Relaxed structures from a DFT study of a Si dangling bond (backed by two Ge and one Si) near the interface of HfO2/SiO2 on Si0.75Ge0.25(001) strained to Si

They can include metastable forms and reference structures, such as a clean host or a free molecule. Learned potentials proposed many of the starting structures, and made any amorphous part.

A reaction's end (Ge22H6Hf33NO130Si100, net moment 1 μB), relaxed in r2SCAN:
292
Lattice="10.8885 0 0 0 10.8885 0 1.0626 -0.3853 38.1647" pbc="T T T"
O 2.687 8.355 0.04
O 2.735 2.808 0.101
O 8.314 8.088 0.147
Si 3.997 3.844 0.263
Si 1.83 6.919 0.259
Si 9.467 9.24 0.259
Si 3.93 9.346 0.315
Si 1.563 1.702 0.358
Si 7.159 6.977 0.408
Si 7.378 1.701 0.536
Si 8.976 3.446 0.542
H 10.646 5.311 0.749
Ge 2.802 0.063 1.606
Si 5.589 2.727 1.648
Si 0.218 8.134 1.573
Ge 5.511 8.154 1.615
Si 8.442 -0.011 1.672
Ge 8.22 5.358 1.749
Si 3.002 5.489 1.66
Ge 10.87 2.686 1.766
Si 4.229 1.367 3.01
Ge 1.49 4.167 3.007
Si 9.736 6.783 2.994
Si 1.473 9.526 3.014
Ge 6.934 9.566 2.991
Si 4.273 6.786 3.117
Si 9.686 1.25 3.202
Si 6.847 4.05 3.153
Si 5.557 0.013 4.408
Ge 2.851 2.718 4.405
Si 8.288 2.69 4.449
Si 0.136 5.478 4.444
Ge 8.316 8.126 4.382
Si 2.862 8.185 4.39
Si 5.581 5.45 4.526
Si 0.197 10.823 4.505
Si 1.518 1.346 5.844
Si 6.922 1.344 5.778
Si 4.193 4.09 5.81
Si 9.677 4.074 5.801
Si 1.51 6.828 5.762
Si 4.228 9.524 5.8
Si 9.675 9.491 5.794
Si 6.969 6.796 5.854
Si 2.908 0.021 7.192
Ge 8.303 -0.018 7.161
Ge 5.553 2.698 7.161
Si 11.037 2.718 7.19
Si 8.352 5.448 7.193
Ge 2.847 5.47 7.184
Ge 11.013 8.121 7.182
Si 5.599 8.173 7.195
Si 4.239 1.352 8.606
Si 9.681 1.351 8.55
Si 1.489 4.09 8.572
Ge 6.943 4.097 8.56
Si 4.258 6.802 8.571
Si 9.67 6.778 8.617
Ge 1.511 9.542 8.559
Si 6.956 9.516 8.584
Si 10.987 -0.016 9.929
Si 2.899 2.779 9.92
Si 5.64 0.013 9.953
Ge 8.305 2.682 9.97
Si 11.045 5.434 9.971
Si 5.581 5.451 9.963
Ge 2.908 8.16 9.977
Si 8.313 8.167 9.962
Si 1.506 1.378 11.148
Si 9.652 4.095 11.303
Si 1.513 6.792 11.349
Si 6.937 6.812 11.305
Si 4.323 9.546 11.306
Si 6.953 1.326 11.418
Si 4.262 4.097 11.376
Si 9.648 9.528 11.371
Ge 2.913 0.093 12.526
Ge 11.013 2.643 12.56
Si 2.934 5.52 12.72
Ge 8.288 5.46 12.71
Si 11.053 8.17 12.701
Si 8.294 -0.038 12.818
Si 5.617 2.717 12.781
Ge 5.638 8.177 12.764
Ge 1.523 4.055 13.898
Si 1.604 9.583 13.899
Si 4.246 1.314 14.091
Si 9.731 1.303 14.084
Si 9.703 6.834 14.091
Si 6.943 4.087 14.18
Si 4.197 6.895 14.203
Ge 6.994 9.508 14.367
Si 2.607 2.491 15.245
Si 10.883 5.2 15.243
Si 0.512 0.169 15.325
Si 8.678 2.957 15.333
Si 3.222 8.754 15.368
Si 5.015 10.403 15.418
Si 5.805 5.747 15.463
Si 8.219 7.819 15.64
O 1.532 1.371 15.768
O 9.781 4.092 15.814
O 7.03 6.737 15.907
H 0.768 5.812 16.344
O 3.057 3.299 16.581
O 8.154 2.181 16.674
O 11.16 10.239 16.734
H 5.249 -0.052 16.826
O 2.445 8.634 16.842
O 5.082 5.405 16.886
O 8.876 8.06 17.134
Si 1.251 9.352 17.699
Si 2.591 3.368 18.126
O 6.476 3.564 18.058
Si 7.851 2.716 18.17
O 1.065 3.961 18.236
O 10.017 5.894 18.167
Si 5.303 4.653 18.289
Si 9.768 7.484 18.369
O 11.198 8.237 18.397
O 2.688 1.883 18.735
O 9.227 3.45 18.665
O 3.821 4.203 18.81
Si 10.501 4.477 18.81
O 1.945 10.25 18.855
O 7.433 1.503 19.128
O 5.938 5.585 19.455
Si 2.068 0.749 19.686
O 8.989 7.728 19.8
O 0.574 1.287 20.053
O 6.68 10.068 20.141
Si 7.54 0.546 20.409
O 10.738 4.731 20.38
O 9.137 0.263 20.586
O 2.935 0.568 21.034
Si 6.401 5.193 20.96
Si 10.395 1.038 21.213
O 7.847 4.537 21.225
Si 9.208 7.992 21.387
Hf 6.016 8.799 21.472
O 5.305 4.156 21.594
O 6.404 6.664 21.669
O 10.385 8.952 21.731
O 7.091 1.213 21.802
O 3.271 5.758 21.817
Hf 9.729 4.465 21.986
O 4.164 8.232 22.038
O 10.039 2.42 22.06
O 9.34 6.583 22.243
O 7.874 8.576 22.223
O 2.87 3.142 22.321
Si 3.908 4.365 22.345
O 1.565 7.695 22.305
O 11.045 0.28 22.493
Si 3.029 7.185 22.524
O 5.403 10.283 22.729
Hf 3.167 1.033 22.941
O 11.31 4.816 23.298
Hf 0.707 9.234 23.275
O 2.597 9.955 23.444
Hf 7.602 6.641 23.493
Hf 6.595 0.852 23.687
O 4.923 1.965 23.734
O 1.606 1.812 23.883
O 3.86 4.601 24.003
O 6.49 5.009 23.968
Hf 10.452 1.54 24.115
O 8.879 4.868 24.11
O 8.427 1.984 24.161
O 3.365 7.208 24.199
O 5.898 7.619 24.195
Hf 1.864 3.828 24.321
Hf 4.455 9.195 24.276
O 11.483 7.83 24.812
Hf 10.455 6.033 24.886
O 8.758 7.459 24.94
O 10.657 10.602 24.889
O 6.242 10.15 25.04
Hf 5.06 5.924 25.132
O 3.737 0.34 25.2
Hf 7.524 3.61 25.164
O 11.021 3.079 25.411
O 1.404 5.482 25.617
O 6.601 1.674 25.697
Hf 4.563 2.205 25.867
O 2.737 3.013 26.048
O 5.61 4.015 26.081
Hf 2.176 7.321 26.161
O 3.736 8.776 26.18
O 6.733 6.271 26.468
O 3.783 6.03 26.656
O 8.629 9.777 26.674
O 9.821 6.002 26.765
Hf 6.844 -0.234 26.9
Hf 8.33 7.59 26.93
Hf 10.547 10.425 26.943
O 1.477 0.783 26.997
O 1.301 9.123 27.017
Hf 3.041 10.481 27.044
O 8.024 3.758 27.055
O 9.95 1.46 27.181
Hf 0.965 2.722 27.308
O 4.712 0.896 27.495
O 6.524 8.814 27.681
Hf 6.542 4.919 28.039
O 1.968 6.907 28.223
O 10 7.948 28.177
O 7.295 1.145 28.331
O 10.414 3.923 28.364
Hf 8.907 2.498 28.527
O 2.27 3.792 28.468
O 4.938 3.678 28.603
Hf 3.41 5.474 28.636
O 8.052 6.174 28.704
Hf 9.986 5.864 28.908
O 5.26 6.394 28.989
O 2.783 9.739 29.006
O 10.644 10.339 29.026
Hf 0.858 8.517 29.134
Hf 5.635 1.892 29.354
O 0.944 1.877 29.497
Hf 5.828 8.328 29.511
O 7.328 3.471 29.555
O 5.455 10.501 29.784
O 3.762 1.525 30.035
O 11.095 6.943 30.275
O 9.297 1.873 30.423
Hf 2.378 2.976 30.355
O 2.932 5.115 30.518
O 7.446 8.222 30.497
Hf 3.647 10.387 30.634
Hf 10.927 0.495 30.737
O 9.573 4.65 30.938
O 4.442 8.481 30.969
O 0.941 9.373 31.041
O 5.886 2.501 31.401
Hf 7.96 3.243 31.542
O 1.976 0.885 31.735
O 1.09 3.695 31.826
Si 7.769 8.434 32.066
O 3.544 3.402 32.209
Si 10.611 4.501 32.16
O 7.112 4.93 32.208
Hf 11.22 7.88 32.31
O 9.927 0.109 32.447
O 2.449 7.225 32.359
O 9.227 7.887 32.367
O 7.502 9.982 32.423
Hf 2.547 5.204 32.59
Si 4.863 2.619 32.676
O 7.857 1.726 32.802
O 11.274 5.826 32.795
O 3.263 9.86 32.773
O 6.56 7.61 32.875
Hf 4.141 7.972 33.008
Si 8.446 0.257 33.076
Si 2.78 0.483 33.116
O 4.283 1.142 33.051
O 4.795 5.966 33.072
Si 6.442 5.956 33.224
O 9.819 3.597 33.289
O 5.446 3.334 34.024
O 11.297 8.681 34.127
O 1.936 0.757 34.433
O 2.54 5.285 34.538
O 7.299 5.849 34.611
O 8.275 0.035 34.692
Si 10.011 3.39 34.945
O 3.524 7.763 34.87
O 11.537 2.855 35.317
O 8.813 2.449 35.445
O 9.411 7.389 35.43
O 3.492 2.509 35.497
Si 5.122 2.771 35.541
Si 2.666 6.55 35.539
O 6.197 1.534 35.629
Si 1.978 1.888 35.603
O 9.689 4.851 35.553
Si 8.552 6.034 35.639
Si 10.883 8.107 35.571
Si 7.803 1.193 35.717
O 1.142 7.013 35.964
O 5.452 3.719 36.825
O 10.852 9.169 36.828
O 3.321 5.999 36.892
O 1.887 1.157 37.044
O 7.847 5.999 37.097
O 8.061 0.699 37.224
H 5.596 9.478 37.22
H 11.678 5.525 37.378
H 1.794 4.291 37.745
N 1.396 5.152 38.108

A reaction's end (Ge22H6Hf33NO130Si100, net moment 1 μB), relaxed in r2SCAN:
292
Lattice="10.8885 0 0 0 10.8885 0 1.0626 -0.3853 38.1647" pbc="T T T"
O 2.784 2.792 0.068
O 8.319 8.107 0.111
Si 4.021 3.852 0.227
Si 9.478 9.246 0.208
Si 2.036 7.096 0.288
Si 4.104 9.454 0.349
Si 1.583 1.725 0.353
Si 9.62 4.045 0.429
Si 7.184 6.988 0.418
Si 7.264 1.553 0.532
Si 0.25 8.123 1.498
Ge 2.825 0.081 1.598
Si 5.609 2.738 1.621
Si 3.058 5.505 1.641
Si 8.487 -0.014 1.654
Ge 5.589 8.186 1.664
Ge 0.073 2.725 1.807
Ge 8.274 5.408 1.761
Si 4.255 1.389 3.007
Ge 1.568 4.192 3.021
Si 9.792 6.802 2.981
Si 1.501 9.518 2.98
Ge 7.022 9.573 3.03
Si 6.91 4.05 3.106
Si 4.326 6.795 3.118
Si 9.716 1.286 3.165
Si 5.604 0.034 4.394
Ge 2.915 2.746 4.424
Si 8.325 2.703 4.435
Si 0.191 5.497 4.433
Ge 8.409 8.143 4.408
Si 2.898 8.193 4.378
Si 0.23 -0.042 4.466
Si 5.651 5.448 4.501
Si 1.556 1.359 5.824
Si 6.963 1.362 5.774
Si 4.263 4.112 5.814
Si 9.722 4.088 5.783
Si 1.553 6.845 5.762
Si 7.028 6.8 5.84
Si 4.271 9.538 5.781
Si 9.738 9.527 5.804
Si 2.947 0.033 7.176
Ge 8.346 0.004 7.159
Ge 5.606 2.714 7.167
Si 11.075 2.727 7.177
Ge 2.898 5.485 7.176
Si 8.398 5.454 7.188
Ge 11.066 8.144 7.184
Si 5.644 8.18 7.173
Si 4.277 1.363 8.595
Si 9.721 1.369 8.55
Si 1.532 4.1 8.556
Ge 6.993 4.108 8.565
Si 4.304 6.817 8.564
Si 9.713 6.793 8.607
Si 6.996 9.525 8.57
Ge 1.562 9.558 8.561
Si 5.677 0.02 9.942
Si 11.026 -0.004 9.925
Si 2.935 2.787 9.911
Ge 8.346 2.692 9.977
Si 11.085 5.442 9.959
Si 5.622 5.462 9.958
Ge 2.953 8.17 9.976
Si 8.35 8.176 9.953
Si 1.542 1.39 11.146
Si 9.693 4.109 11.301
Si 1.549 6.799 11.34
Si 6.974 6.824 11.301
Si 4.363 9.558 11.304
Si 6.985 1.332 11.412
Si 4.297 4.106 11.369
Si 9.683 9.536 11.364
Ge 2.947 0.102 12.523
Ge 11.047 2.653 12.56
Si 2.965 5.525 12.716
Ge 8.323 5.47 12.707
Si 11.084 8.173 12.694
Si 8.323 -0.034 12.813
Si 5.646 2.722 12.776
Ge 5.672 8.185 12.762
Ge 1.552 4.064 13.9
Si 1.633 9.589 13.889
Si 4.275 1.322 14.093
Si 9.757 1.311 14.078
Si 9.732 6.842 14.093
Si 6.972 4.094 14.173
Si 4.225 6.902 14.197
Ge 7.022 9.515 14.366
Si 2.629 2.493 15.245
Si 10.908 5.204 15.247
Si 0.533 0.169 15.314
Si 8.7 2.961 15.331
Si 3.245 8.759 15.366
Si 5.04 10.407 15.417
Si 5.827 5.749 15.459
Si 8.239 7.824 15.638
O 1.556 1.368 15.762
O 9.806 4.093 15.815
O 7.051 6.739 15.904
H 0.788 5.814 16.352
O 3.062 3.296 16.589
O 8.164 2.185 16.668
O 11.173 10.235 16.72
H 5.276 -0.05 16.826
O 2.458 8.634 16.836
O 5.099 5.401 16.878
O 8.887 8.066 17.135
Si 1.261 9.35 17.69
Si 2.587 3.369 18.131
O 6.467 3.547 18.057
Si 7.849 2.709 18.166
O 1.061 3.961 18.241
O 10.021 5.896 18.168
Si 5.303 4.646 18.283
Si 9.775 7.485 18.37
O 11.207 8.237 18.394
O 9.219 3.453 18.664
O 2.681 1.889 18.75
O 3.818 4.21 18.806
Si 10.495 4.476 18.812
O 1.95 10.252 18.845
O 7.438 1.491 19.122
O 5.939 5.574 19.452
Si 2.058 0.745 19.686
O 8.99 7.725 19.799
O 0.557 1.271 20.049
O 6.661 10.06 20.139
Si 7.524 0.537 20.408
O 10.723 4.725 20.384
O 9.12 0.249 20.598
O 2.918 0.557 21.037
Si 6.38 5.181 20.962
Si 10.382 1.025 21.213
O 7.824 4.524 21.235
Si 9.188 7.981 21.391
Hf 5.993 8.789 21.467
O 5.278 4.146 21.592
O 6.377 6.651 21.671
O 10.358 8.945 21.747
O 7.066 1.205 21.799
O 3.244 5.746 21.82
Hf 9.709 4.454 21.987
O 4.142 8.219 22.043
O 10.022 2.408 22.059
O 9.316 6.571 22.244
O 7.848 8.563 22.218
O 2.844 3.13 22.322
Si 3.882 4.353 22.346
O 1.542 7.686 22.306
O 11.038 0.272 22.494
Si 3.005 7.173 22.526
O 5.384 10.268 22.729
Hf 3.14 1.022 22.944
O 11.285 4.805 23.303
Hf 0.686 9.224 23.282
O 2.577 9.943 23.447
Hf 7.574 6.626 23.492
Hf 6.57 0.841 23.685
O 4.896 1.95 23.735
O 1.583 1.803 23.892
O 3.833 4.587 24.005
O 6.462 4.996 23.974
Hf 10.428 1.529 24.113
O 8.852 4.853 24.11
O 8.401 1.97 24.161
O 3.338 7.193 24.202
O 5.872 7.604 24.2
Hf 1.838 3.817 24.328
Hf 4.432 9.181 24.277
O 11.456 7.816 24.816
Hf 10.424 6.021 24.888
O 8.726 7.442 24.944
O 10.627 10.591 24.888
O 6.214 10.137 25.041
Hf 5.031 5.911 25.138
O 3.709 0.328 25.207
Hf 7.497 3.595 25.165
O 10.991 3.065 25.414
O 1.374 5.469 25.623
O 6.572 1.66 25.698
Hf 4.533 2.191 25.871
O 2.708 3.001 26.056
O 5.581 4.001 26.085
Hf 2.149 7.306 26.165
O 3.707 8.763 26.182
O 6.696 6.259 26.475
O 3.753 6.012 26.663
O 8.598 9.758 26.677
O 9.788 5.985 26.766
Hf 6.816 -0.251 26.901
Hf 8.295 7.572 26.935
Hf 10.516 10.411 26.942
O 1.446 0.767 27
O 1.27 9.108 27.02
Hf 3.011 10.466 27.049
O 7.99 3.743 27.058
O 9.915 1.443 27.183
Hf 0.93 2.706 27.311
O 4.679 0.884 27.502
O 6.486 8.805 27.69
Hf 6.503 4.902 28.041
O 1.937 6.892 28.226
O 9.964 7.929 28.181
O 7.257 1.125 28.338
O 10.379 3.903 28.362
Hf 8.868 2.481 28.53
O 2.23 3.778 28.477
O 4.896 3.661 28.605
Hf 3.371 5.456 28.646
O 8.018 6.153 28.702
Hf 9.949 5.843 28.909
O 5.218 6.377 28.994
O 2.754 9.719 29.011
O 10.609 10.322 29.025
Hf 0.824 8.5 29.131
Hf 5.59 1.872 29.354
O 0.907 1.857 29.501
Hf 5.765 8.314 29.515
O 7.289 3.456 29.555
O 5.407 10.484 29.799
O 3.716 1.506 30.043
O 11.063 6.922 30.273
O 9.263 1.863 30.425
Hf 2.336 2.96 30.362
O 2.89 5.1 30.533
O 7.381 8.172 30.494
Hf 10.886 0.476 30.737
Hf 3.6 10.367 30.651
O 9.531 4.644 30.922
O 4.393 8.461 30.995
O 0.906 9.352 31.038
O 5.836 2.496 31.392
Hf 7.917 3.23 31.543
O 1.93 0.86 31.751
O 1.042 3.675 31.829
Si 10.562 4.485 32.148
Si 7.71 8.395 32.059
O 3.49 3.376 32.221
O 7.068 4.914 32.222
O 9.171 7.848 32.348
Hf 11.164 7.855 32.293
O 9.869 0.08 32.432
O 2.394 7.201 32.387
O 7.447 9.948 32.395
Hf 2.502 5.179 32.611
Si 4.818 2.596 32.668
O 7.794 1.694 32.777
O 11.225 5.802 32.8
O 3.213 9.834 32.801
O 6.503 7.584 32.887
Si 8.384 0.226 33.05
O 4.245 1.115 33.043
Hf 4.079 7.95 33.041
Si 2.738 0.462 33.132
O 4.732 5.94 33.08
Si 6.379 5.93 33.236
O 9.743 3.575 33.256
O 5.412 3.313 34.008
O 11.211 8.69 34.093
O 1.913 0.735 34.459
O 2.484 5.243 34.572
O 7.204 5.829 34.642
O 8.196 0 34.663
Si 9.938 3.364 34.916
O 3.46 7.703 34.91
O 11.465 2.817 35.258
O 8.74 2.416 35.411
O 9.319 7.388 35.404
O 3.442 2.526 35.482
Si 5.074 2.769 35.527
O 9.603 4.827 35.514
Si 10.791 8.111 35.531
O 6.132 1.516 35.637
Si 1.927 1.899 35.599
Si 8.482 6.02 35.638
Si 2.546 6.52 35.56
Si 7.736 1.159 35.691
O 1.022 6.994 35.911
O 5.431 3.748 36.783
O 10.811 9.189 36.774
O 3.093 5.983 36.984
O 1.852 1.205 37.06
O 7.829 5.991 37.123
O 8.01 0.626 37.184
H 11.488 5.383 37.166
H 5.819 9.639 37.306
H 1.806 4.331 37.511
H 9.88 2.812 37.656
N 11.815 4.7 37.838
O 4.024 8.001 38.056

A reaction's end (Ge22H6Hf33NO130Si100, net moment 1 μB), relaxed in r2SCAN:
292
Lattice="10.8885 0 0 0 10.8885 0 1.0626 -0.3853 38.1647" pbc="T T T"
O 3.006 2.481 0.098
O 8.367 8.078 0.148
Si 4.085 3.751 0.221
Si 9.499 9.254 0.21
Si 2.014 7.084 0.29
Si 4.05 9.451 0.341
Si 7.21 6.969 0.395
Si 7.495 1.777 0.485
Si 9.088 3.584 0.501
Si 0.268 8.137 1.531
Si 8.498 0.012 1.627
Si 3.058 5.446 1.589
Ge 5.584 8.172 1.638
Ge 2.865 0.039 1.732
Si 5.7 2.73 1.658
Ge 10.93 2.719 1.816
Ge 8.272 5.381 1.799
Si 4.332 1.361 3.026
Ge 1.559 4.193 3.017
Si 9.821 6.782 2.982
Ge 7.021 9.586 2.991
Si 4.33 6.746 3.087
Si 1.537 9.469 3.051
Si 9.757 1.219 3.182
Si 6.917 4.05 3.187
Si 5.645 0.01 4.433
Ge 2.94 2.732 4.398
Si 2.93 8.127 4.409
Ge 8.414 8.144 4.375
Si 8.368 2.672 4.454
Si 5.643 5.448 4.537
Si 0.207 5.49 4.46
Si 0.266 10.807 4.51
Si 1.594 1.348 5.828
Si 7.006 1.335 5.802
Si 4.262 4.091 5.828
Si 9.748 4.067 5.801
Si 1.578 6.81 5.801
Si 7.045 6.807 5.838
Si 4.295 9.507 5.793
Si 9.743 9.497 5.816
Si 2.973 0.012 7.183
Ge 8.374 -0.025 7.19
Si 0.219 2.708 7.19
Ge 5.625 2.694 7.17
Ge 2.912 5.449 7.215
Si 8.414 5.446 7.186
Ge 11.08 8.122 7.199
Si 5.668 8.166 7.196
Si 4.301 1.343 8.605
Si 9.752 1.349 8.565
Si 1.549 4.072 8.589
Ge 7.008 4.098 8.566
Si 4.325 6.797 8.58
Si 9.729 6.771 8.62
Ge 1.578 9.545 8.569
Si 7.015 9.507 8.596
Si 11.051 -0.021 9.944
Si 2.959 2.76 9.931
Si 5.696 0.005 9.959
Ge 8.365 2.679 9.977
Si 5.642 5.444 9.974
Si 11.098 5.423 9.977
Ge 2.97 8.156 9.984
Si 8.37 8.155 9.971
Si 1.565 1.369 11.167
Si 9.706 4.091 11.314
Si 1.567 6.784 11.35
Si 6.993 6.805 11.318
Si 4.378 9.542 11.316
Si 7.006 1.321 11.421
Si 4.318 4.087 11.384
Si 9.704 9.519 11.379
Ge 2.968 0.083 12.543
Ge 11.063 2.635 12.571
Si 2.982 5.51 12.725
Ge 8.339 5.451 12.724
Si 11.104 8.157 12.708
Si 8.342 -0.047 12.821
Si 5.668 2.707 12.791
Ge 5.688 8.17 12.772
Ge 1.568 4.05 13.907
Si 1.651 9.572 13.905
Si 4.296 1.307 14.11
Si 9.773 1.296 14.09
Si 9.75 6.826 14.104
Si 6.987 4.08 14.19
Si 4.239 6.891 14.206
Ge 7.038 9.502 14.372
Si 0.549 0.154 15.325
Si 2.645 2.482 15.255
Si 8.717 2.946 15.346
Si 10.927 5.19 15.258
Si 3.261 8.746 15.384
Si 5.06 10.392 15.433
Si 5.839 5.74 15.469
Si 8.256 7.812 15.645
O 1.573 1.354 15.765
O 9.825 4.077 15.821
O 7.067 6.728 15.907
H 0.812 5.799 16.36
O 3.068 3.293 16.594
O 8.179 2.172 16.681
O 11.189 10.222 16.729
H 5.304 -0.069 16.841
O 5.1 5.404 16.882
O 2.475 8.624 16.852
O 8.904 8.063 17.135
Si 1.275 9.341 17.706
O 6.48 3.555 18.04
Si 2.595 3.364 18.14
Si 7.856 2.709 18.174
O 1.069 3.957 18.248
O 10.03 5.89 18.163
Si 5.312 4.646 18.287
Si 9.785 7.479 18.376
O 11.22 8.227 18.401
O 9.227 3.451 18.669
O 2.689 1.882 18.751
O 3.829 4.204 18.809
Si 10.503 4.475 18.821
O 1.96 10.248 18.856
O 7.425 1.501 19.132
O 5.947 5.575 19.451
Si 2.065 0.744 19.697
O 8.994 7.723 19.796
O 0.564 1.273 20.048
O 6.66 10.066 20.14
Si 7.524 0.541 20.415
O 10.729 4.733 20.389
O 9.123 0.259 20.584
O 2.924 0.561 21.045
Si 6.383 5.189 20.967
Si 10.382 1.032 21.211
O 7.827 4.529 21.233
Si 9.19 7.989 21.388
Hf 5.991 8.8 21.475
O 5.278 4.156 21.591
O 6.38 6.663 21.666
O 10.362 8.954 21.733
O 7.075 1.204 21.808
O 3.244 5.755 21.816
Hf 9.709 4.463 21.994
O 4.138 8.229 22.03
O 10.022 2.417 22.053
O 9.316 6.58 22.241
O 7.852 8.574 22.215
O 2.846 3.138 22.321
Si 3.881 4.363 22.346
O 1.539 7.694 22.301
O 11.032 0.279 22.492
Si 3.003 7.183 22.521
O 5.382 10.279 22.734
Hf 3.142 1.033 22.956
O 11.285 4.818 23.302
Hf 0.682 9.232 23.278
O 2.572 9.949 23.446
Hf 7.575 6.641 23.493
Hf 6.571 0.85 23.697
O 4.901 1.965 23.737
O 1.578 1.815 23.888
O 3.83 4.6 24.003
O 6.461 5.012 23.966
Hf 10.423 1.54 24.113
O 8.851 4.867 24.107
O 8.398 1.987 24.158
O 3.338 7.207 24.197
O 5.87 7.621 24.189
Hf 1.835 3.829 24.328
Hf 4.427 9.194 24.279
O 11.455 7.825 24.81
Hf 10.421 6.033 24.893
O 8.727 7.461 24.939
O 10.614 10.599 24.88
Hf 5.029 5.925 25.133
O 6.203 10.152 25.052
O 3.701 0.347 25.194
Hf 7.494 3.61 25.164
O 10.987 3.079 25.407
O 1.372 5.481 25.626
O 6.574 1.673 25.702
Hf 4.534 2.206 25.872
O 2.708 3.012 26.051
O 5.579 4.015 26.073
Hf 2.146 7.32 26.164
O 3.701 8.779 26.179
O 6.695 6.271 26.462
O 3.753 6.029 26.661
O 8.582 9.782 26.677
O 9.776 5.997 26.764
Hf 6.793 -0.238 26.919
Hf 8.286 7.596 26.931
Hf 10.502 10.43 26.936
O 1.434 0.781 26.975
O 1.261 9.123 27.01
Hf 2.996 10.483 27.038
O 7.989 3.762 27.055
O 9.907 1.463 27.182
Hf 0.925 2.721 27.309
O 4.679 0.888 27.492
O 6.481 8.802 27.688
Hf 6.505 4.92 28.035
O 1.94 6.914 28.228
O 9.957 7.951 28.168
O 7.257 1.148 28.34
O 10.38 3.922 28.352
Hf 8.869 2.505 28.538
O 2.233 3.797 28.467
O 4.9 3.669 28.582
Hf 3.367 5.477 28.646
O 8 6.194 28.697
Hf 9.93 5.855 28.909
O 5.221 6.377 28.996
O 2.732 9.746 29
O 10.601 10.341 29.013
Hf 11.698 8.517 29.124
Hf 5.601 1.912 29.349
O 0.912 1.867 29.469
Hf 5.777 8.315 29.521
O 7.296 3.487 29.56
O 5.417 10.469 29.772
O 3.736 1.519 30.032
Hf 2.337 2.962 30.345
O 11.042 6.938 30.261
O 9.27 1.886 30.427
O 2.909 5.099 30.534
O 7.401 8.253 30.497
Hf 3.622 10.366 30.62
Hf 10.882 0.493 30.722
O 9.51 4.676 30.876
O 4.37 8.449 30.978
O 11.751 9.356 31.035
O 5.831 2.549 31.374
Hf 7.929 3.256 31.579
O 1.941 0.866 31.705
O 1.019 3.688 31.77
Si 10.53 4.48 32.113
Si 7.682 8.406 32.08
O 3.454 3.366 32.245
O 7.06 4.938 32.275
Hf 11.115 7.856 32.281
O 9.859 0.082 32.402
O 2.34 7.21 32.372
O 9.12 7.802 32.377
O 7.442 9.939 32.503
Si 4.814 2.613 32.646
Hf 2.457 5.178 32.597
O 7.757 1.683 32.761
O 11.206 5.797 32.76
O 6.422 7.598 32.828
O 3.212 9.836 32.769
O 4.268 1.112 32.997
Hf 4.007 7.947 33.049
Si 8.399 0.245 33.068
Si 2.757 0.467 33.074
O 4.656 5.94 33.059
O 9.691 3.562 33.18
Si 6.299 5.961 33.224
O 5.441 3.327 33.976
O 11.147 8.731 34.072
O 1.937 0.72 34.403
O 2.409 5.227 34.569
O 8.314 0.093 34.698
O 7 5.982 34.699
O 11.544 2.927 34.868
Si 9.968 3.518 34.94
O 3.335 7.671 34.919
O 9.488 5.071 35.097
Si 1.919 2.008 35.38
O 3.482 2.533 35.402
O 8.751 2.567 35.418
O 9.151 7.587 35.417
Si 5.112 2.772 35.486
Si 8.383 6.162 35.539
Si 10.692 8.168 35.504
O 6.192 1.546 35.614
Si 2.379 6.504 35.554
Si 7.813 1.266 35.687
O 11.724 6.957 35.841
O 5.417 3.728 36.781
O 10.81 9.209 36.782
O 1.7 1.478 36.897
H 11.608 3.989 37.003
O 2.806 5.966 37.032
N 10.594 3.908 37.067
H 10.295 4.877 37.102
O 7.932 5.938 37.096
O 8.103 0.785 37.199
H 5.768 9.673 37.32
H 2.335 3.712 37.77
O 4.035 7.944 38.005
Si 2.443 2.268 38.13
